Relaxed structures from a DFT study of one Fe atom on free-standing monolayer 1T-HfS2 with two S vacancies, one in each face and as close as they can be

They can include metastable forms and reference structures, such as a clean host or a free molecule. Learned potentials proposed many of the starting structures, and made any amorphous part.

A slab (FeHf16S30), relaxed in r2SCAN+rVV10:
47
Lattice="14.5334 0 0 -7.2667 12.5863 0 0 0 17" pbc="T T F"
S -2.701 8.947 6.813
S -0.84 12.094 6.831
S 4.531 2.628 6.909
S 8.265 2.649 6.863
S 6.349 5.802 6.907
S 10.029 5.789 6.86
S 0.953 8.972 6.901
S 8.162 9.013 6.929
S -0.823 5.758 7.036
S 2.649 5.793 6.992
S 4.594 9.037 6.979
S -4.582 12.104 6.964
S 2.885 12.11 7.036
S 11.991 2.608 7.085
Hf 6.456 1.613 8.308
Hf -4.512 7.876 8.317
Hf -0.917 7.994 8.311
Hf -2.626 11.002 8.262
Hf 0.907 11.055 8.332
Hf 9.923 1.633 8.405
Hf 4.546 4.768 8.363
Hf 8.177 4.77 8.367
Hf -2.767 4.893 8.407
Hf 2.756 7.95 8.376
Hf 6.365 7.854 8.361
Hf 3.047 1.472 8.467
Hf -6.168 10.895 8.51
Hf 4.386 10.91 8.599
Hf 0.929 5.11 8.661
Hf 13.298 1.879 8.959
S 0.841 0.696 9.59
S 2.639 3.609 9.704
S 8.164 0.563 9.819
S 6.368 3.699 9.787
S 9.977 3.741 9.816
S 4.557 6.824 9.827
S 8.208 6.844 9.787
S -2.724 6.946 9.818
S -0.889 10.038 9.779
S 4.662 0.499 9.878
S 6.427 9.85 9.946
S -4.452 9.971 9.882
S 0.902 7.064 9.978
S 2.644 9.985 9.966
Fe 6.332 12.011 10.049
S -0.932 3.947 10.088
S 11.678 0.575 10.187

A slab (FeHf16S30), relaxed in r2SCAN+rVV10:
47
Lattice="14.5334 0 0 -7.2667 12.5863 0 0 0 17" pbc="T T F"
S 0.922 2.762 6.813
S 11.577 2.779 6.914
Fe 0.959 0.523 6.95
S 4.556 2.704 7.035
S 7.959 2.75 7.022
S 4.498 8.798 7.12
S 8.118 8.841 7.118
S -4.484 11.944 7.053
S -0.968 5.816 7.183
S 2.692 5.798 7.184
S 6.278 5.789 7.221
S 9.873 5.832 7.187
S -2.771 8.9 7.212
S 0.873 8.922 7.213
S -0.928 12.051 7.174
S 2.815 12.106 7.295
S 6.235 12.206 7.414
Hf -1.015 2.009 8.044
Hf 9.637 1.749 8.34
Hf 2.885 1.656 8.402
Hf 4.464 10.682 8.532
Hf 8.174 10.789 8.49
Hf 6.263 1.588 8.622
Hf 0.884 4.811 8.597
Hf 11.677 4.844 8.594
Hf -0.957 7.89 8.634
Hf -2.723 10.999 8.639
Hf 0.858 11.033 8.638
Hf 4.499 4.742 8.668
Hf 8.06 4.79 8.69
Hf 2.636 7.803 8.693
Hf 6.312 7.774 8.739
Hf 9.962 7.847 8.683
S -0.992 3.509 9.915
S 4.404 0.539 10.021
S 8.186 0.601 10.008
S 2.597 3.556 9.965
S 9.953 3.591 9.963
S 6.335 10.02 10.037
S 6.28 3.659 10.098
S -2.769 6.796 10.141
S 0.835 6.755 10.14
S -4.627 10.024 10.068
S -0.939 9.989 10.095
S 2.719 9.976 10.088
S 4.473 6.775 10.168
S 8.129 6.811 10.187

A slab (FeHf16S30, net moment 2 μB), relaxed in r2SCAN+rVV10:
47
Lattice="14.5334 0 0 -7.2667 12.5863 0 0 0 17" pbc="T T F"
Fe 12.108 0.289 6.774
S 4.656 2.683 6.96
S -2.728 8.887 7.033
S 8.135 8.923 7.025
S 8.24 2.597 7.109
S 11.835 2.575 7.066
S -0.905 5.715 7.08
S 9.999 5.734 7.082
S 2.734 5.758 7.096
S 6.381 5.776 7.108
S 0.923 8.906 7.063
S 2.747 12.009 7.111
S -4.633 12.065 7.058
S -0.878 12.075 7.057
S 0.825 2.477 7.185
S 4.563 9.021 7.177
Hf 2.932 1.677 8.264
Hf 8.21 10.877 8.449
Hf -2.686 11.008 8.428
Hf 6.455 1.56 8.541
Hf 0.901 4.686 8.522
Hf 4.579 4.773 8.541
Hf -0.902 7.838 8.473
Hf 10.032 7.792 8.497
Hf 2.716 7.869 8.516
Hf 6.339 7.86 8.542
Hf 0.936 10.995 8.544
Hf 10.039 1.529 8.586
Hf 13.503 1.516 8.634
Hf 8.205 4.701 8.565
Hf 11.827 4.674 8.569
Hf 4.541 11.065 8.766
S 4.475 0.532 9.859
S 2.743 3.571 9.891
S 0.903 6.791 9.942
S -4.576 10.013 9.889
S -0.952 9.953 9.907
S 8.159 0.495 10.016
S -0.899 3.652 9.995
S 6.365 3.658 9.964
S 9.997 3.667 9.996
S -2.723 6.82 9.965
S 4.537 6.823 10.001
S 8.203 6.831 9.956
S 2.66 9.94 10.03
S 6.447 9.992 9.98
S 11.796 0.55 10.226

A slab (FeHf16S30), relaxed in r2SCAN+rVV10:
47
Lattice="14.5334 0 0 -7.2667 12.5863 0 0 0 17" pbc="T T F"
S 9.971 5.76 6.948
S 0.907 2.587 6.983
S 8.182 2.622 7.046
S 11.756 2.624 6.963
S 4.597 2.657 6.981
S -0.905 5.772 6.963
S 2.768 5.792 6.983
S 6.359 5.779 7.046
S -2.723 8.921 6.964
S 0.946 8.94 7.006
S 8.148 8.874 6.963
S -4.575 12.082 6.983
S -0.869 12.091 6.983
S 4.563 9.01 7.1
S 2.816 12.036 7.1
Hf 2.856 1.652 8.299
Hf -0.951 1.803 8.383
Hf -2.759 4.782 8.412
Hf 0.928 4.768 8.395
Hf -4.507 7.809 8.412
Hf -0.898 7.875 8.383
Hf -6.183 10.865 8.383
Hf -2.676 11.01 8.395
Hf 6.418 1.576 8.503
Hf 10.01 1.588 8.474
Hf 8.184 4.728 8.497
Hf 4.572 4.775 8.503
Hf 2.717 7.85 8.457
Hf 6.378 7.879 8.474
Hf 0.889 11.018 8.457
Hf 4.403 10.936 8.7
S 4.481 0.534 9.84
S 2.701 3.618 9.84
Fe 6.598 12.203 9.821
S 8.179 0.522 9.93
S 11.847 0.612 9.942
S -0.884 3.685 9.891
S 6.369 3.68 9.938
S 10.023 3.699 9.897
S -2.694 6.838 9.866
S 0.894 6.813 9.863
S 4.539 6.826 9.93
S 8.212 6.835 9.898
S -4.519 9.983 9.891
S -0.921 9.958 9.863
S 6.451 9.958 9.942
S 2.671 9.936 10.052

A slab (FeHf16S30), relaxed in r2SCAN+rVV10:
47
Lattice="14.5334 0 0 -7.2667 12.5863 0 0 0 17" pbc="T T F"
S -4.419 12.008 6.811
S 8.189 8.631 6.912
Fe 0.927 0.571 6.951
S 4.614 2.596 7.036
S 6.355 5.516 7.024
S 11.708 2.61 7.12
S 0.83 2.732 7.054
S 2.595 12.082 7.123
S 8.146 2.543 7.224
S 9.981 5.635 7.183
S -0.95 5.737 7.214
S 2.7 5.756 7.174
S -2.72 8.84 7.185
S 0.889 8.882 7.214
S -0.906 12.018 7.182
S 4.619 8.97 7.295
S 6.419 11.884 7.411
Hf -6.039 10.7 8.036
Hf 6.328 7.471 8.34
Hf 2.871 1.671 8.403
Hf 13.426 1.686 8.489
Hf 4.21 11.107 8.532
Hf 4.501 4.631 8.625
Hf 0.891 4.727 8.64
Hf 10.023 7.688 8.594
Hf -0.92 7.811 8.636
Hf 2.71 7.813 8.637
Hf -2.665 10.947 8.595
Hf 6.35 1.526 8.671
Hf 9.883 1.579 8.74
Hf 8.175 4.586 8.692
Hf 11.769 4.705 8.685
Hf 0.801 10.967 8.694
S -4.736 9.975 9.914
S 4.372 0.47 9.965
S 11.84 0.475 10.035
S 2.663 3.543 10.023
S 4.608 6.789 10.008
S 8.079 6.823 9.966
S -0.905 3.566 10.072
S 6.304 3.609 10.101
S -2.77 6.792 10.141
S 0.909 6.779 10.094
S -1.007 9.931 10.138
S 2.727 9.953 10.091
S 8.098 0.485 10.17
S 9.959 3.633 10.189

A slab (FeHf16S30), relaxed in r2SCAN+rVV10:
47
Lattice="14.5334 0 0 -7.2667 12.5863 0 0 0 17" pbc="T T F"
S -0.864 5.777 6.812
S 2.792 5.814 6.831
S 4.546 2.613 6.91
S 8.204 2.6 6.905
S 11.892 2.564 6.93
S 6.431 5.834 6.861
S 10.033 5.793 6.859
S 0.985 8.93 6.901
S 0.929 2.568 6.963
S -2.687 8.998 7.036
S 4.669 9.033 7.036
S -0.92 11.987 6.992
S 2.862 12.049 6.978
S 8.258 9.082 7.085
Hf -2.697 4.743 8.316
Hf 0.953 4.814 8.26
Hf 4.63 4.786 8.306
Hf -0.796 7.798 8.31
Hf 2.766 7.847 8.331
Hf 6.408 1.556 8.362
Hf 9.988 1.589 8.36
Hf 8.224 4.699 8.366
Hf -4.41 7.745 8.406
Hf 6.382 7.778 8.404
Hf 1.002 11.001 8.377
Hf -0.911 1.799 8.509
Hf 2.803 1.906 8.467
Hf 4.38 10.933 8.598
Hf -2.371 10.84 8.66
Hf 8.28 10.58 8.958
S 1.03 0.383 9.588
S 4.45 0.482 9.704
S 8.193 0.538 9.826
S 6.392 3.667 9.786
S 10.036 3.688 9.787
S -2.608 6.757 9.815
S 0.987 6.8 9.778
S 4.574 6.791 9.817
S 8.234 6.773 9.816
S 11.748 0.645 9.947
S -0.853 3.747 9.881
S 2.767 3.79 9.878
S -0.693 9.838 9.978
S 2.709 9.886 9.965
Fe 6.306 12.067 10.049
S -4.311 9.81 10.086
S 6.342 9.827 10.188

A slab (FeHf16S30), relaxed in r2SCAN+rVV10:
47
Lattice="14.5334 0 0 -7.2667 12.5863 0 0 0 17" pbc="T T F"
S 4.565 2.66 6.95
S 0.786 2.643 7.054
S 8.16 2.639 7.138
S 11.758 2.614 7.111
S -0.974 5.763 7.102
S 2.7 5.772 7.069
S 6.344 5.785 7.138
S 9.932 5.759 7.133
S -2.784 8.898 7.102
S 0.87 8.918 7.063
S 8.122 8.913 7.111
S -4.607 11.983 7.054
S -0.939 12.076 7.069
Fe 0.647 0.399 7.181
S 4.538 8.982 7.162
S 2.759 12.063 7.162
Hf 2.833 1.66 8.303
Hf 6.349 1.579 8.542
Hf 0.86 4.718 8.525
Hf 4.521 4.747 8.542
Hf 2.666 7.823 8.497
Hf -0.945 7.87 8.504
Hf -2.772 11.009 8.525
Hf 0.819 11.021 8.497
Hf 9.913 1.587 8.606
Hf 13.422 1.733 8.618
Hf 8.137 4.723 8.619
Hf 11.746 4.788 8.587
Hf 6.31 7.829 8.606
Hf 9.998 7.815 8.587
Hf 8.191 10.794 8.618
Hf 4.382 10.946 8.705
S 4.423 0.56 9.9
S 2.675 3.588 9.9
S 8.106 0.507 10.017
S 11.813 0.517 10.019
S -0.909 3.725 10.038
S 6.292 3.658 9.994
S 9.962 3.678 10.037
S 0.879 6.818 9.953
S 4.471 6.805 10.017
S 8.144 6.826 10.037
S 2.64 9.94 10.022
S -4.517 9.974 10.038
S -0.944 9.975 9.954
S 6.333 10.011 10.018
S -2.733 6.838 10.05
